Relaxed structures: amorphous Si28Sr26Al23Zr23 oxide

A learned potential made each cell by melting and quenching, and DFT then relaxed it at 0 K.

A cell of the glass, with its volume free (Al8O62Si11Sr10Zr9), relaxed in r2SCAN+rVV10:
100
Lattice="11.2235 0 0 0 11.2235 0 0 0 11.2235" pbc="T T T"
Sr 4.865 5.044 0.226
O 7.379 0.959 0.301
Si 6.918 2.537 0.352
Sr 9.601 7.629 0.415
O 7.281 8.587 0.447
Zr 10.288 3.209 0.845
O 5.087 7.473 0.933
O 8.238 3.32 0.955
O 5.587 2.722 1.216
O 7.52 6.119 1.238
Sr 3.294 1.84 1.268
Sr 2.736 8.961 1.335
Si 6.65 7.427 1.494
O 1.054 10.937 1.568
O 0.638 7.538 1.689
Sr 6.414 10.542 1.76
O 0.49 2.412 2.237
O 4.116 10.924 2.226
O 2.906 4.047 2.357
O 10.289 4.513 2.51
O 5.355 5.252 2.848
Al 0.815 0.788 2.904
O 6.813 8.043 2.992
Si 11.21 7.655 3.147
O 9.583 7.829 3.051
Zr 0.915 4.35 3.168
Sr 7.894 4.77 3.192
Si 4.044 4.575 3.435
O 2.411 1.046 3.7
Si 3.618 11.133 3.734
O 0.517 8.966 3.951
O 10.898 0.267 4.118
O 0.636 6.394 4.086
Al 8.256 8.656 4.072
O 7.274 10.28 4.063
O 3.209 5.711 4.249
O 3.021 9.758 4.31
O 4.453 3.373 4.5
O 7.124 2.691 4.609
O 4.75 0.466 4.775
Sr 5.428 7.027 4.826
Si 10.936 10.023 4.867
O 1.053 3.636 4.958
O 8.028 7.236 5.215
O 9.407 9.607 5.16
Al 1.995 6.394 5.287
Al 6.111 10.631 5.317
Sr 8.883 1.259 5.38
Si 5.883 3.305 5.416
O 9.677 5.06 5.672
O 6.245 4.835 5.849
Al 3.498 9.294 5.936
O 5.225 9.254 5.86
Sr 2.887 2.032 5.955
O 2.825 7.707 6.046
Si 8.978 6.416 6.252
O 0.374 10.153 6.31
O 5.372 2.489 6.749
Zr 11.198 4.123 6.706
O 7.112 11.191 6.691
O 10.477 2.42 6.78
O 1.864 5.469 6.775
O 10.262 7.366 6.753
O 5.006 6.895 7.242
O 2.86 10.141 7.366
O 8.174 6.076 7.601
Sr 9.32 9.607 7.786
Al 1.183 9.721 7.769
Zr 6.239 5.601 7.899
Zr 3.127 6.665 8.059
O 1.174 7.937 8.148
Si 10.942 7.149 8.252
Si 6.841 11.017 8.296
O 4.56 4.51 8.35
O 3.073 1.425 8.471
O 11.069 5.539 8.484
O 1.337 3.432 8.704
O 6.818 9.427 8.685
O 5.465 0.502 8.754
Zr 4.986 2.604 8.785
O 0.159 10.563 8.883
O 8.212 0.356 8.963
O 3.963 8.366 9.146
O 10.028 7.858 9.325
Zr 3.737 10.414 9.333
Si 2.24 2.365 9.527
Al 1.008 4.901 9.678
O 2.439 5.876 9.77
O 6.135 6.383 9.765
O 6.52 3.061 10.033
Zr 5.845 8.327 10.14
O 3.544 3.024 10.308
O 2.197 10.165 10.477
Al 8.765 0.397 10.628
O 1.467 1.623 10.7
Zr 0.329 11.086 10.844
O 10.09 1.525 10.939
O 4.966 10.072 10.861
O 0.116 4.524 11.107
O 9.691 10.228 11.153

A cell of the glass, with its volume free (Al10O63Si10Sr10Zr9), relaxed in r2SCAN+rVV10:
102
Lattice="11.307 0 0 0 11.307 0 0 0 11.307" pbc="T T T"
Sr 6.637 8.962 0.171
O 0.88 2.486 0.334
O 6.505 6.072 0.279
O 8.398 10.637 0.57
Si 7.663 0.734 0.901
Si 3.408 8.931 1.043
O 1.988 9.731 1.048
Sr 9.301 6.007 1.126
Al 4.778 1.679 1.192
O 2.837 4.605 1.337
O 6.143 0.541 1.406
Zr 0.799 7.969 1.442
O 2.837 7.455 1.487
Zr 0.864 4.103 1.568
O 7.67 7.639 1.944
O 8.533 1.528 1.992
O 3.549 0.709 2.059
O 10.233 4.039 2.086
Al 6.584 6.09 2.114
O 4.554 9.334 2.111
O 4.899 3.116 2.171
O 4.871 5.76 2.162
Si 4.007 4.405 2.49
O 0.429 6.267 2.51
O 7.686 4.813 2.765
O 11.181 8.768 2.943
O 1.629 2.961 2.99
Sr 9.828 10.932 3.018
Zr 9.04 3.042 3.244
Zr 4.353 10.989 3.568
Al 7.789 7.973 3.661
Sr 3.98 7.336 3.85
O 10.637 2.03 3.957
O 3.521 4.673 4.033
O 6.425 6.88 3.984
O 7.848 9.648 4.124
Zr 1.286 1.699 4.405
O 9.084 7.025 4.405
Zr 11.208 7.263 4.458
O 0.38 11.099 4.621
O 5.952 0.132 4.653
O 8.526 0.771 4.832
O 3.043 0.589 4.884
Zr 7.468 5.254 4.979
O 3.905 9.513 4.955
O 8.872 3.854 5.077
Si 7.434 10.946 5.071
O 1.82 7.328 5.216
O 5.942 4.115 5.304
Al 4.302 4.502 5.593
O 10.619 8.905 5.654
Si 0.019 10.312 5.967
O 10.784 6.16 6.214
O 1.14 2.537 6.258
O 4.295 6.207 6.324
Sr 9.714 2.139 6.492
Zr 3.385 10.541 6.6
Al 2.735 7.065 6.722
O 7.517 10.433 6.653
O 3.633 3.476 6.814
O 7.323 6.061 6.825
O 1.386 10.11 6.864
O 6.088 8.346 7.022
Sr 8.897 7.858 7.09
O 10.559 11.143 7.158
Si 2.398 2.565 7.313
Al 5.747 6.676 7.35
O 3.016 1.08 7.515
Si 0.229 5.733 7.548
O 1.8 5.902 7.631
O 3.273 8.414 7.745
Si 6.404 9.763 7.693
O 5.108 10.74 7.765
O 10.865 4.375 8.179
O 7.99 1.847 8.3
Al 0.636 10.767 8.473
Sr 5.161 1.887 8.636
O 1.951 3.045 8.807
O 10.845 6.747 8.773
O 5.561 6.249 9.035
O 10.936 9.344 9.086
O 7.185 9.559 9.095
O 2.186 10.438 9.293
O 0.053 0.907 9.409
Al 2.896 8.879 9.403
Sr 9.012 11.078 9.381
Al 10.015 5.128 9.622
Si 7.971 2.711 9.654
O 6.789 3.806 9.678
Zr 0.267 2.87 9.838
O 8.572 6.025 9.845
Si 0.072 7.96 9.79
O 9.427 3.376 9.969
Al 6.892 5.556 9.96
O 1.662 7.765 10.063
O 7.672 1.568 10.79
O 4.349 1.752 10.828
O 4.048 8.79 10.82
O 11.285 4.888 10.873
Sr 3.962 5.974 11.013
Sr 2.293 0.605 11.205
O 10.689 7.822 11.262

A cell of the glass, with its volume free (Al8O62Si11Sr10Zr9), relaxed in r2SCAN+rVV10:
100
Lattice="11.1606 0 0 0 11.1606 0 0 0 11.1606" pbc="T T T"
Al 5.947 6.022 0.104
Zr 2.908 7.409 0.197
O 4.682 8.777 0.295
O 2.041 9.173 0.347
Si 10.366 10.954 0.391
Al 1.386 4.499 0.65
O 6.9 1.78 0.944
Sr 3.83 2.301 0.988
O 9.409 9.871 1.197
Sr 7.961 4.052 1.42
O 0.175 0.405 1.461
O 2.888 4.504 1.515
O 0.255 7.27 1.548
O 11.132 4.566 1.706
O 5.709 5.37 1.718
O 9.007 6.142 1.729
O 3.328 7.258 2.122
Si 10.576 6.053 2.174
O 7.451 8.787 2.48
Sr 1.22 9.404 2.536
Si 8.586 9.872 2.62
Al 6.87 1.298 2.667
Sr 5.123 8.858 2.729
O 2.699 1.4 2.795
O 5.25 0.695 2.949
O 8.151 0.199 3.008
Zr 3.89 5.43 2.979
Sr 0.398 1.924 3.266
O 7.514 2.761 3.535
Si 3.748 0.514 3.637
O 3.341 10.106 3.687
O 10.493 6.108 3.816
O 9.624 9.301 3.787
Sr 8.095 7.066 3.988
O 4.078 3.704 4.067
O 2.289 5.846 4.319
O 5.16 6.491 4.371
O 0.461 10.886 4.582
O 9.937 2.72 4.937
Si 8.388 3.081 4.891
Si 10.591 9.765 5.047
O 8.203 4.722 5.146
O 3.681 1.059 5.173
Al 3.099 2.736 5.206
Zr 0.719 6.259 5.243
O 0.343 8.386 5.344
O 6.27 8.604 5.27
O 1.377 2.841 5.452
Sr 5.803 4.346 5.72
Si 5.206 7.473 5.686
Sr 2.513 10.125 6.108
O 7.562 2.426 6.157
O 9.135 7.144 6.377
O 3.843 8.05 6.392
O 9.754 10.008 6.417
Al 11.115 3.011 6.488
O 10.675 4.811 6.527
Al 9 5.425 6.627
O 3.885 3.28 6.672
O 5.678 6.495 6.936
O 1.204 6.799 7.206
Sr 7.371 9.301 7.305
O 10.093 1.796 7.43
Al 8.352 1.877 7.607
Zr 10.59 8.071 7.554
O 7.933 4.927 7.894
O 0.71 9.67 7.962
O 0.834 3.476 8.214
Si 3.935 3.76 8.171
O 3.427 10.951 8.208
O 8.09 0.292 8.292
O 3.157 5.167 8.344
Zr 4.211 7.146 8.355
O 5.518 3.987 8.478
Zr 10.258 10.982 8.516
Zr 0.95 5.47 8.666
O 9.33 9.068 8.767
O 5.632 8.529 8.94
Si 7.066 4.166 8.999
O 10.467 6.563 8.98
O 0.883 0.769 9.099
O 3.304 2.479 9.063
O 7.775 2.697 9.11
O 2.739 8.179 9.228
Si 3.974 0.86 9.254
O 5.517 1.173 9.435
Al 1.418 2.354 9.428
Zr 1.934 10.09 9.734
Zr 7.314 0.823 10.312
O 4.493 6.338 10.322
O 11.051 10.01 10.403
O 6.991 4.804 10.471
Si 5.998 8.746 10.534
O 3.205 0.447 10.618
O 9.425 0.723 10.569
O 1.552 5.814 10.606
O 6.892 10.103 10.675
O 1.406 2.983 11.002
O 6.923 7.472 10.989
Sr 9.425 7.774 10.952

A cell of the glass, with its volume free (Al10O63Si11Sr10Zr8), relaxed in r2SCAN+rVV10:
102
Lattice="11.0885 0 0 0 11.0885 0 0 0 11.0885" pbc="T T T"
O 4.081 7.939 0.266
Sr 8.519 9.008 0.338
O 4.561 1.261 0.519
Sr 7.896 3.084 0.522
O 6.168 4.725 0.551
O 6.155 9.896 1.043
O 6.749 7.084 1.185
Sr 1.712 8.177 1.25
O 9.32 5.226 1.326
Al 5.448 8.342 1.309
O 2.611 10.563 1.333
Sr 0.527 1.85 1.423
O 0.601 5.967 1.519
Al 5.529 0.317 1.663
O 10.019 7.944 1.961
O 6.919 1.297 2.078
Al 6.508 5.533 2.053
Si 10.207 6.36 2.134
O 9.052 10.705 2.081
O 2.811 3.646 2.237
O 2.895 6.36 2.442
O 9.305 2.174 2.516
Si 8.341 0.884 2.747
Al 1.655 5.017 2.678
O 0.338 3.705 2.825
O 4.886 8.058 2.91
Si 2.9 10.7 2.949
O 7.464 4.418 3.016
O 4.533 10.926 3.097
O 5.191 5.479 3.273
Si 4.1 6.756 3.421
O 2.297 1.071 3.486
Zr 9.628 3.968 3.597
O 2.115 9.45 3.566
Al 3.157 2.659 3.654
O 10.001 5.93 3.682
Sr 9.329 9.291 4.048
O 4.887 2.581 4.07
O 8.096 0.613 4.371
O 1.463 5.591 4.426
Zr 6.185 3.966 4.576
O 3.668 7.065 4.955
O 8.472 7.349 5.037
O 2.286 3.195 5.137
O 8.162 3.291 5.122
Sr 5.623 0.008 5.348
O 10.766 3.843 5.433
Si 1.231 4.403 5.471
Sr 1.412 8.195 5.546
O 6.051 8.525 5.521
O 6.334 5.813 5.558
Si 7.074 7.279 5.711
O 10.9 10.104 5.667
Al 8.382 1.661 5.789
Sr 1.144 1.124 5.918
Al 4.405 8.19 6.05
O 3.44 9.621 6.295
O 4.873 3.832 6.54
O 8.173 9.871 6.552
Sr 9.249 5.455 6.691
O 6.927 1.648 6.802
O 9.702 1.311 6.87
O 3.889 1.239 7.048
O 1.466 4.985 7.015
O 7.307 7.068 7.367
Zr 9.914 10.258 7.413
O 4.589 7.244 7.509
Si 4.268 2.714 7.59
Zr 5.659 5.488 7.644
O 7.277 4.161 7.731
O 11.087 8.468 7.798
Al 3.613 10.656 7.791
O 5.351 9.956 7.942
O 0.889 2.614 7.994
O 1.798 10.9 7.957
Si 6.969 2.606 8.137
Zr 7.111 9.033 8.144
Si 1.6 4.033 8.37
O 3.198 3.56 8.473
O 10.092 4.421 8.561
Zr 10.095 2.436 8.848
O 5.446 2.563 8.751
O 2.306 7.711 8.998
O 10.661 0.418 9.142
O 8.69 9.639 9.098
O 8.036 2.133 9.236
Si 0.757 8.151 9.199
Zr 4.246 8.202 9.425
Si 1.102 11.043 9.411
O 5.242 5.728 9.535
O 3.633 10.225 9.634
O 1.339 4.674 9.819
O 6.392 7.987 9.82
O 8.346 5.818 10.095
O 0.883 9.559 10.122
O 10.992 7.171 10.151
O 1.841 1.006 10.413
Zr 10.3 5.249 10.425
Al 6.695 6.225 10.562
O 10.247 3.032 10.771
Al 3.323 0.214 10.998
Sr 3.921 3.895 11.036

A cell of the glass, with its volume free (Al8O62Si11Sr10Zr9), relaxed in r2SCAN+rVV10:
100
Lattice="11.3379 0 0 0 11.3379 0 0 0 11.3379" pbc="T T T"
Si 4.431 0.586 0.216
O 6.498 9.356 0.198
Sr 1.317 10.848 0.253
Al 9.299 1.707 0.358
O 10.669 9.434 0.36
Sr 4.133 8.207 0.543
O 10.74 6.753 0.558
O 8.03 0.559 0.884
Zr 2.68 3.054 0.871
O 9.227 3.359 0.885
O 3.845 10.542 0.855
O 10.827 1.146 1.074
O 8.358 8.188 1.407
O 4.779 1.407 1.607
Si 6.941 8.903 1.726
Sr 6.004 5.07 1.799
O 3.49 4.701 1.876
O 2.134 1.336 2.004
O 0.809 3.566 1.979
Zr 9.672 6.972 2.341
O 5.899 7.811 2.291
O 2.701 7.218 2.374
Sr 9.693 10.463 2.384
Al 0.483 1.791 2.534
Al 8.666 3.723 2.492
O 8.407 5.455 2.463
O 7.081 2.996 2.637
O 1.771 10.076 2.566
O 7.054 10.207 2.648
Zr 6.713 1.013 2.843
Si 3.257 5.819 3.025
Zr 3.486 11.313 2.973
Al 2.276 8.633 3.371
O 10.044 8.484 3.638
O 10.854 0.776 3.73
O 3.924 9.295 3.72
O 9.822 3.195 3.771
O 4.693 6.046 3.755
O 10.774 6.139 3.909
O 5.226 0.583 4.004
Zr 0.473 4.404 4.007
O 8.33 0.986 4.09
O 2.216 5.344 4.146
O 1.169 2.501 4.267
Zr 5.35 7.965 4.426
Si 9.737 1.673 4.531
O 1.298 8.289 4.745
O 2.661 0.519 4.769
Al 11.01 7.659 4.877
O 7.377 7.791 5.085
Si 2.203 1.979 5.417
O 3.452 2.939 5.64
O 5.828 9.529 5.829
O 0.465 4.482 6.005
O 10.025 1.857 6.102
O 4.294 7.414 6.101
Sr 1.267 10.343 6.091
Sr 4.763 0.763 6.428
Si 7.203 8.747 6.376
Sr 3.158 5.22 6.458
O 10.649 7.771 6.571
O 1.529 1.512 6.838
O 8.153 10.005 6.958
O 3.297 10.184 7.04
Zr 10.475 3.697 7.3
Zr 4.556 8.866 7.526
O 6.742 8 7.756
O 7.574 1.037 7.894
O 8.543 3.457 7.866
Al 11.017 6.987 8.065
O 5.735 10.512 8.215
Si 7.296 10.784 8.164
Sr 10.224 0.41 8.298
O 1.472 6.917 8.297
O 3.844 2.169 8.374
O 10.477 5.375 8.44
O 11.319 2.662 8.701
O 4.546 4.928 8.694
Si 7.865 2.392 8.835
Zr 1.913 1.818 8.969
O 1.041 0.097 9.226
Al 4.862 3.211 9.266
O 3.637 8.244 9.301
O 6.532 2.948 9.471
O 10.343 7.873 9.501
Si 2.314 7.365 9.58
O 8.045 10.408 9.575
O 8.948 1.808 9.948
Sr 7.692 7.715 9.917
Si 4.402 5.42 10.244
O 2.924 6.122 10.484
O 5.713 0.494 10.625
O 1.683 3.304 10.556
O 1.375 8.174 10.669
Sr 10.933 4.39 10.757
O 3.167 1.334 10.858
O 4.4 3.888 10.925
O 5.564 6.327 10.903
Si 11.06 8.089 10.958
Al 7.135 10.948 11.011

A cell of the glass, with its volume free (Al8O60Si10Sr10Zr9), relaxed in r2SCAN+rVV10:
97
Lattice="11.0667 0 0 0 11.0667 0 0 0 11.0667" pbc="T T T"
O 2.634 4.869 0.237
O 10.744 9.679 0.239
O 4.689 8.865 0.386
Zr 2.27 2.685 0.612
Si 3.831 10.211 0.719
Si 9.215 9.122 0.821
Zr 5.466 2.05 0.869
O 8.811 2.762 0.932
O 2.206 10.015 0.89
O 0.643 1.104 1.107
Si 0.683 10.539 1.207
O 6.146 3.741 1.647
O 6.159 6.645 1.635
O 9.404 7.702 1.606
O 3.68 2.132 1.869
Al 5.288 8.121 1.895
O 8.808 10.287 1.852
Zr 10.505 2.658 1.963
Sr 0.324 6.287 2.007
O 1.273 3.514 2.202
O 4.228 10.571 2.285
O 6.365 0.95 2.4
Al 5.826 5.202 2.58
O 6.39 9.256 2.736
O 0.285 10.182 2.762
O 4.051 7.892 3.072
Si 5.696 10.69 3.071
O 9.907 4.218 3.239
O 9.768 1.431 3.289
Al 9.699 10.771 3.26
O 4.308 5.025 3.479
Sr 7.699 2.802 3.553
Sr 8.16 7.642 3.693
Sr 2.478 9.672 3.787
O 7.074 5.332 3.863
O 1.623 7.063 3.93
Sr 2.883 3.102 4.044
Zr 3.651 6.64 4.556
O 8.898 10.018 4.623
O 5.333 10.893 4.616
Si 10.309 4.656 4.76
O 10.128 6.3 4.807
O 2.53 0.64 5.117
O 0.784 4.388 5.183
Al 6.519 5.307 5.526
O 0.13 1.608 5.684
O 7.996 1.587 5.729
O 5.31 6.522 5.745
O 6.263 3.611 5.797
Zr 0.85 6.954 5.789
O 3.06 8.326 5.804
O 9.368 3.937 5.89
Si 1.639 1.373 6.231
Si 8.496 9.913 6.198
O 2.564 5.745 6.288
Al 5.49 10.91 6.339
O 8.473 8.259 6.354
Si 6.919 2.414 6.646
O 2.38 2.801 6.647
O 0.52 8.711 6.601
O 7.665 5.826 6.8
O 7.011 10.211 6.756
Zr 9.703 1.678 6.95
Al 1.487 4.373 6.994
O 5.699 1.463 7.087
Zr 2.349 9.614 7.209
O 9.499 10.744 7.156
O 0.219 5.734 7.486
Si 7.825 7.319 7.516
O 4.332 10.305 7.502
O 1.564 0.459 7.581
Zr 9.409 4.919 7.813
O 7.945 2.859 7.864
O 0.015 3.286 7.901
Sr 4.23 7.065 7.91
O 6.584 7.804 8.392
O 9.05 6.884 8.501
Sr 3.755 1.484 8.591
O 2.362 8.535 8.754
O 2.429 4.694 8.892
O 9.866 1.512 9.238
Sr 10.981 8.28 9.162
Al 0.339 2.372 9.41
Sr 6.407 10.087 9.46
O 8.662 4.53 9.656
O 4.917 5.616 9.738
O 1.847 1.74 9.929
Zr 8.366 2.589 10.086
Si 3.717 4.651 10.052
Al 1.168 5.111 10.205
O 6.669 1.595 10.302
O 4.167 3.116 10.43
Sr 7.391 6.511 10.555
O 8.262 8.947 10.602
O 0.302 3.613 10.707
O 0.376 6.518 10.655
O 4.357 0.316 10.823
